Relaxed structures: PbSnO3/LaLuO3 on SrZr0.25Sn0.75O3(001)

Each layer is strained to the substrate's lattice, and an alloy is one ordered cell. In a superlattice, the layers' middles were held while the interfaces relaxed.

Bulk PbSnO3, strained in its (001) plane, started from a⁻a⁻c⁺ tilts (PbSnO3), relaxed in r2SCAN:
{"group": "Pnma", "cell": {"a": 5.745, "b": 8.151, "c": 5.745}, "sites": [["O", "4c", 0.0062, 0.25, 0.0628], ["O", "8d", 0.2217, 0.0338, 0.7211], ["Pb", "4c", 0.0143, 0.75, 0.4941], ["Sn", "4a", 0, 0, 0]]}

Bulk PbSnO3, strained in its (001) plane, started from a⁻a⁻c⁻ tilts (PbSnO3), relaxed in r2SCAN:
{"group": "C2/c", "cell": {"a": 9.967, "b": 5.745, "c": 5.745, "beta": 124.71}, "sites": [["O", "4e", 0, 0.2995, 0.25], ["O", "8f", 0.2306, 0.0404, 0.1906], ["Pb", "4e", 0, 0.2588, 0.75], ["Sn", "4d", 0.25, 0.25, 0.5]]}

Bulk LaLuO3, strained in its (001) plane, started from a⁻a⁻c⁺ tilts (LaLuO3), relaxed in r2SCAN:
{"group": "Pnma", "cell": {"a": 5.745, "b": 8.609, "c": 5.745}, "sites": [["La", "4c", 0.0445, 0.75, 0.484], ["Lu", "4a", 0, 0, 0], ["O", "4c", 0.0413, 0.25, 0.1141], ["O", "8d", 0.1963, 0.0659, 0.6964]]}

Bulk LaLuO3, strained in its (001) plane, started from a⁻a⁻c⁻ tilts (LaLuO3), relaxed in r2SCAN:
{"group": "Imma", "cell": {"a": 5.745, "b": 8.687, "c": 5.745}, "sites": [["La", "4e", 0, 0.25, 0.0251], ["Lu", "4b", 0, 0, 0.5], ["O", "4e", 0, 0.25, 0.6226], ["O", "8g", 0.25, 0.0766, 0.25]]}

A superlattice of the two layers (11 La, 11 Lu, 72 O, 13 Pb and 13 Sn atoms), relaxed in r2SCAN:
120
Lattice="5.745 0 0 0 5.745 0 0 0 50.1653" pbc="T T T"
Lu 0.01 5.698 0.038
Sn 2.846 2.865 0.092
O 4.035 1.276 0.561
O 4.463 4.052 0.598
O 0.577 0.201 2.197
La 5.668 2.61 2.164
O 2.288 3.045 2.168
La 2.903 5.51 2.157
O 3.98 1.111 3.755
O 4.64 3.971 3.774
Lu 2.89 2.869 4.33
Lu 5.719 5.74 4.33
O 1.759 4.631 4.839
O 1.117 1.753 4.86
La 2.774 0.253 6.458
O 3.528 2.63 6.464
La 0.091 3.124 6.46
O 5.084 5.503 6.47
O 1.128 1.745 8.041
O 1.744 4.617 8.041
Lu 0 0 8.609
Lu 2.873 2.873 8.609
O 4.001 1.128 9.176
O 4.617 4 9.176
O 0.655 0.237 10.761
La 5.653 2.617 10.761
O 2.217 3.11 10.761
La 2.965 5.489 10.761
O 4.001 1.128 12.345
O 4.617 4 12.345
Lu 0 0 12.913
Lu 2.873 2.873 12.913
O 1.128 1.745 13.48
O 1.744 4.617 13.48
La 2.78 0.256 15.065
O 3.528 2.635 15.065
La 0.092 3.128 15.065
O 5.09 5.508 15.065
O 1.132 1.737 16.634
O 1.734 4.611 16.646
Lu 5.736 0.006 17.219
Lu 2.87 2.868 17.22
O 3.993 1.126 17.784
O 4.601 4.012 17.816
O 0.641 0.238 19.363
La 5.639 2.632 19.417
O 2.221 3.095 19.367
La 2.949 5.472 19.374
O 3.998 1.143 20.917
O 4.597 4.006 21.071
Lu 0.013 0.024 21.488
Lu 2.826 2.823 21.506
O 0.927 1.925 21.915
O 1.779 4.666 21.919
Pb 2.828 -0.001 23.612
La 0.033 3.103 23.628
O 3.367 2.929 23.711
O 5.359 5.596 23.708
O 1.573 4.449 25.335
O 1.213 1.684 25.365
Sn 5.743 0.038 25.716
Sn 2.89 2.871 25.709
O 4.501 4.15 26.028
O 4.177 1.317 26.066
O 0.398 0.033 27.743
Pb 5.699 2.82 27.748
O 2.506 2.931 27.741
Pb 2.946 5.662 27.784
O 4.163 1.296 29.5
O 4.445 4.189 29.494
Sn 0.013 0.01 29.785
Sn 2.871 2.878 29.784
O 1.299 1.583 30.084
O 1.59 4.462 30.071
Pb 2.841 0.078 31.83
O 3.238 2.846 31.823
Pb 0.042 2.951 31.836
O 5.389 5.717 31.823
O 1.27 1.599 33.587
O 1.602 4.472 33.587
Sn 0 0 33.863
Sn 2.873 2.873 33.863
O 4.143 1.273 34.138
O 4.475 4.146 34.138
O 0.361 0.035 35.9
Pb 5.711 2.79 35.9
O 2.512 2.908 35.9
Pb 2.907 5.663 35.9
O 4.143 1.273 37.663
O 4.475 4.146 37.663
Sn 0 0 37.938
Sn 2.873 2.873 37.938
O 1.27 1.599 38.214
O 1.602 4.472 38.214
Pb 2.838 0.082 39.976
O 3.233 2.837 39.976
Pb 0.034 2.955 39.976
O 5.384 5.71 39.976
O 1.28 1.6 41.728
O 1.6 4.474 41.723
Sn 0.005 0.004 42.008
Sn 2.874 2.876 42.013
O 4.172 1.305 42.287
O 4.457 4.177 42.284
O 0.374 0.07 44.04
Pb 5.703 2.761 44.042
O 2.518 2.972 44.043
Pb 2.921 5.621 44.043
O 4.225 1.369 45.752
O 4.419 4.223 45.784
Sn 2.894 2.868 46.086
Sn 0.006 5.741 46.063
O 1.306 1.612 46.331
O 1.613 4.482 46.348
O 5.445 0.185 48.068
Pb 0.061 2.693 48.094
Pb 2.838 5.588 48.106
O 3.212 3.02 48.168
O 1.14 1.826 50.025
O 1.842 4.628 50.04
